Relaxed structures: Pn-3m Cu2O(110) on Pm-3m K3AuO(110)

3 cells of Cu2O(110) on 2 of K3AuO(110), with [1-11] along [1-10]; the film is strained by −0.1% and −0.1% in the plane and +0.3% along its normal. The learned potential PET-MAD placed the film on the substrate, for up to three pairs of terminations. DFT then relaxed up to 6 Å on each side of the interface, with the rest of the substrate held and the rest of the film rigid, and the same atoms of each slab alone.

The interface (12 Au, 96 Cu, 36 K and 60 O atoms), relaxed in r2SCAN+rVV10:
204
Lattice="0 7.3334 0 -10.371 0 0 0 0 57.6" pbc="T T F"
K -7.783 2.063 6.529
K -2.598 2.063 6.529
O -7.781 0.08 7.923
O -2.595 0.08 7.923
K -10.369 6.961 7.893
K -5.183 6.961 7.893
Au -5.19 3.418 8.167
Au -0.004 3.418 8.167
K -7.781 5.343 9.584
K -2.596 5.343 9.584
K -7.779 1.646 9.973
K -2.593 1.646 9.973
Au -5.186 0 11.599
Au 0 0 11.599
O -7.778 3.667 11.599
K -5.186 3.667 11.599
O -2.593 3.667 11.599
K 0 3.667 11.599
K -7.778 1.833 13.432
K -2.593 1.833 13.432
K -7.778 5.5 13.432
K -2.593 5.5 13.432
O -7.778 0 15.266
K -5.186 0 15.266
O -2.593 0 15.266
K 0 0 15.266
Au -5.186 3.667 15.266
Au 0 3.667 15.266
K -7.778 1.833 17.099
K -2.593 1.833 17.099
K -7.778 5.5 17.099
K -2.593 5.5 17.099
Au -5.186 0 18.933
Au 0 0 18.933
O -7.778 3.667 18.933
K -5.186 3.667 18.933
O -2.593 3.667 18.933
K 0 3.667 18.933
K -7.778 1.833 20.766
K -2.593 1.833 20.766
K -7.778 5.5 20.766
K -2.593 5.5 20.766
K -5.2 0.047 22.398
K -10.368 0.032 22.529
Au -0.008 3.627 22.526
Au -5.168 3.67 22.477
O -2.567 0.032 22.602
O -7.819 7.288 22.651
K -7.934 5.258 24.297
K -2.43 1.845 24.446
K -2.478 5.493 24.389
K -7.907 1.608 24.73
Au -5.33 7.088 25.463
K -5.022 3.859 25.847
O -2.531 3.679 26.345
Au -0.333 7.029 26.333
O -7.614 3.602 26.472
K -10.284 3.222 27.078
K -7.704 6.105 27.539
K -3.567 0.949 27.632
Cu -2.432 4.804 27.731
Cu -6.757 3.313 28.039
Cu -10.087 0.41 28.608
O -2.195 5.976 29.201
O -5.389 3.578 29.338
O -5.368 7.246 29.306
O -1.954 2.249 29.436
O -9.05 4.983 29.427
Cu -0.419 5.512 29.438
O -8.726 1.334 29.543
Cu -5.347 5.425 29.526
Cu -6.969 0.742 29.665
Cu -3.606 3.079 29.66
Cu -8.786 3.185 29.732
Cu -1.839 0.424 29.79
Cu -2.913 5.394 30.801
Cu -4.566 0.482 30.854
Cu -6.242 3.031 30.881
Cu -1.118 2.951 30.885
Cu -8.14 5.515 30.922
Cu -9.617 0.686 31.051
Cu -1.993 0.54 32.421
Cu -7.141 0.577 32.406
O -3.724 1.155 32.361
O -7.13 2.424 32.39
Cu -8.874 3.029 32.419
Cu -3.707 3 32.384
O -0.253 3.617 32.375
O -3.676 4.843 32.397
Cu -5.42 5.441 32.383
Cu -0.254 5.448 32.42
O -7.152 6.065 32.381
O -0.251 7.283 32.422
Cu -9.729 0.578 33.885
Cu -4.545 0.578 33.889
Cu -6.272 3.022 33.885
Cu -1.087 3.022 33.889
Cu -8.002 5.467 33.889
Cu -2.815 5.466 33.885
Cu -7.138 0.583 35.39
Cu -1.952 0.577 35.39
O -8.872 1.185 35.391
O -1.949 2.414 35.392
Cu -8.866 3.021 35.39
Cu -3.681 3.027 35.39
O -5.415 3.63 35.391
O -8.863 4.858 35.392
Cu -5.409 5.466 35.39
Cu -0.224 5.471 35.39
O -1.958 6.074 35.391
O -5.406 7.303 35.392
Cu -9.73 0.578 36.897
Cu -4.544 0.578 36.893
Cu -6.273 3.022 36.897
Cu -1.087 3.022 36.893
Cu -8.001 5.466 36.893
Cu -2.816 5.467 36.897
Cu -7.138 0.577 38.398
Cu -1.952 0.583 38.398
O -3.687 1.185 38.398
O -7.135 2.414 38.399
Cu -8.866 3.027 38.398
Cu -3.681 3.021 38.398
O -0.23 3.63 38.398
O -3.678 4.858 38.399
Cu -5.409 5.471 38.398
Cu -0.224 5.466 38.398
O -7.144 6.074 38.398
O -0.221 7.303 38.399
Cu -9.729 0.578 39.9
Cu -4.545 0.578 39.905
Cu -6.272 3.022 39.9
Cu -1.087 3.022 39.905
Cu -8.002 5.467 39.905
Cu -2.815 5.466 39.9
Cu -7.138 0.583 41.405
Cu -1.952 0.577 41.405
O -8.872 1.185 41.406
O -1.949 2.414 41.407
Cu -8.866 3.021 41.405
Cu -3.681 3.027 41.405
O -5.415 3.63 41.406
O -8.863 4.858 41.407
Cu -5.409 5.466 41.405
Cu -0.224 5.471 41.405
O -1.958 6.074 41.406
O -5.406 7.303 41.407
Cu -9.73 0.578 42.912
Cu -4.544 0.578 42.908
Cu -6.273 3.022 42.912
Cu -1.087 3.022 42.908
Cu -8.001 5.466 42.908
Cu -2.816 5.467 42.912
Cu -7.138 0.577 44.413
Cu -1.952 0.583 44.413
O -3.687 1.185 44.414
O -7.135 2.414 44.415
Cu -8.866 3.027 44.413
Cu -3.681 3.021 44.413
O -0.23 3.63 44.414
O -3.678 4.858 44.415
Cu -5.409 5.471 44.413
Cu -0.224 5.466 44.413
O -7.144 6.074 44.414
O -0.221 7.303 44.415
Cu -9.729 0.578 45.916
Cu -4.545 0.578 45.92
Cu -6.272 3.022 45.916
Cu -1.087 3.022 45.92
Cu -8.002 5.467 45.92
Cu -2.815 5.466 45.916
Cu -7.177 0.539 47.402
Cu -2.007 0.553 47.405
O -8.91 1.157 47.442
O -1.976 2.394 47.379
Cu -8.921 2.998 47.405
Cu -3.72 2.984 47.402
O -5.453 3.602 47.442
O -8.89 4.838 47.379
Cu -5.464 5.442 47.405
Cu -0.263 5.428 47.402
O -1.996 6.046 47.442
O -5.433 7.283 47.379
Cu -4.436 0.654 48.766
Cu -0.979 3.099 48.766
Cu -7.893 5.543 48.766
Cu -9.8 0.532 48.945
Cu -6.343 2.976 48.945
Cu -2.886 5.421 48.945
Cu -2.054 0.401 50.262
Cu -7.351 0.55 50.263
Cu -8.968 2.845 50.262
Cu -3.894 2.994 50.263
Cu -5.511 5.289 50.262
Cu -0.437 5.439 50.263
O -3.728 1.162 50.433
O -7.242 2.343 50.393
O -0.271 3.607 50.433
O -3.785 4.788 50.393
O -7.185 6.051 50.433
O -0.328 7.232 50.393
Cu -5.176 0.149 51.082
Cu -1.719 2.593 51.082
Cu -8.633 5.038 51.082

The strained slab of Pn-3m Cu2O(110) alone (96 Cu and 48 O atoms), relaxed in r2SCAN+rVV10:
144
Lattice="0 7.3334 0 -10.371 0 0 0 0 35.84" pbc="T T F"
Cu -0.004 0.92 6.904
Cu -2.022 4.159 6.897
Cu -7.183 4.509 6.978
O -2.053 6.018 7.087
O -5.126 0.248 7.167
Cu -2.249 0.494 7.157
O -2.171 2.317 7.203
O -5.442 3.949 7.286
O -8.977 4.894 7.33
Cu -0.225 5.761 7.311
Cu -5.155 5.783 7.418
Cu -6.865 0.703 7.465
O -8.629 1.232 7.516
Cu -3.966 2.858 7.492
Cu -9.006 3.039 7.59
Cu -4.48 0.674 8.808
Cu -1.153 2.723 8.761
Cu -6.155 3.155 8.845
Cu -2.836 5.649 8.771
Cu -8.234 5.506 8.951
Cu -9.449 0.558 9.076
O -0.286 3.501 10.227
Cu -1.941 0.537 10.349
Cu -7.093 0.603 10.337
O -7.103 2.449 10.284
Cu -8.874 2.993 10.319
Cu -3.681 3.066 10.291
O -3.649 4.911 10.271
Cu -0.261 5.349 10.297
Cu -5.396 5.505 10.305
O -7.142 6.093 10.333
O -3.645 1.222 10.362
O -0.234 7.194 10.358
Cu -9.724 0.558 11.804
Cu -4.539 0.558 11.808
Cu -6.267 3.002 11.804
Cu -1.082 3.003 11.808
Cu -7.996 5.447 11.808
Cu -2.81 5.447 11.804
Cu -7.132 0.563 13.309
Cu -1.947 0.557 13.309
O -8.867 1.166 13.31
O -1.944 2.394 13.31
Cu -8.861 3.002 13.309
Cu -3.675 3.007 13.309
O -5.41 3.61 13.31
O -8.858 4.839 13.31
Cu -5.404 5.446 13.309
Cu -0.218 5.452 13.309
O -1.953 6.055 13.31
O -5.401 7.283 13.31
Cu -9.725 0.558 14.816
Cu -4.538 0.558 14.812
Cu -6.268 3.003 14.816
Cu -1.081 3.002 14.812
Cu -7.995 5.447 14.812
Cu -2.811 5.447 14.816
Cu -7.132 0.557 16.316
Cu -1.947 0.563 16.316
O -3.681 1.166 16.317
O -7.129 2.394 16.318
Cu -8.861 3.007 16.316
Cu -3.675 3.002 16.316
O -0.224 3.61 16.317
O -3.672 4.839 16.318
Cu -0.219 5.446 16.316
Cu -5.404 5.452 16.316
O -7.138 6.055 16.317
O -0.215 7.283 16.318
Cu -9.724 0.558 17.819
Cu -4.539 0.558 17.823
Cu -6.267 3.002 17.819
Cu -1.082 3.003 17.823
Cu -7.996 5.447 17.823
Cu -2.81 5.447 17.819
Cu -7.132 0.563 19.324
Cu -1.947 0.557 19.324
O -8.867 1.166 19.325
O -1.944 2.394 19.326
Cu -8.861 3.002 19.324
Cu -3.675 3.007 19.324
O -5.41 3.61 19.325
O -8.858 4.839 19.326
Cu -5.404 5.446 19.324
Cu -0.218 5.452 19.324
O -1.953 6.055 19.325
O -5.401 7.283 19.326
Cu -9.725 0.558 20.831
Cu -4.538 0.558 20.827
Cu -6.268 3.003 20.831
Cu -1.081 3.002 20.827
Cu -7.995 5.447 20.827
Cu -2.811 5.447 20.831
Cu -7.132 0.557 22.332
Cu -1.947 0.563 22.332
O -3.681 1.166 22.333
O -7.129 2.394 22.334
Cu -8.861 3.007 22.332
Cu -3.675 3.002 22.332
O -0.224 3.61 22.333
O -3.672 4.839 22.334
Cu -0.219 5.446 22.332
Cu -5.404 5.452 22.332
O -7.138 6.055 22.333
O -0.215 7.283 22.334
Cu -9.724 0.558 23.835
Cu -4.539 0.558 23.839
Cu -6.267 3.002 23.835
Cu -1.082 3.003 23.839
Cu -7.996 5.447 23.839
Cu -2.81 5.447 23.835
Cu -7.171 0.52 25.321
Cu -2.002 0.534 25.324
O -1.97 2.374 25.298
Cu -8.916 2.978 25.324
Cu -3.714 2.964 25.321
O -8.884 4.819 25.298
Cu -5.459 5.423 25.324
Cu -0.257 5.409 25.321
O -5.427 7.263 25.298
O -8.905 1.138 25.361
O -5.448 3.582 25.361
O -1.991 6.027 25.361
Cu -4.43 0.635 26.684
Cu -0.973 3.079 26.684
Cu -7.887 5.524 26.684
Cu -9.795 0.512 26.864
Cu -6.338 2.957 26.864
Cu -2.881 5.401 26.864
Cu -2.048 0.381 28.181
Cu -7.346 0.53 28.182
Cu -8.962 2.825 28.181
Cu -3.889 2.975 28.182
Cu -5.505 5.27 28.181
Cu -0.432 5.419 28.182
O -7.237 2.324 28.312
O -3.78 4.768 28.312
O -0.323 7.213 28.312
O -3.723 1.143 28.352
O -0.266 3.587 28.352
O -7.179 6.032 28.352
Cu -5.17 0.129 29
Cu -1.714 2.574 29
Cu -8.627 5.018 29
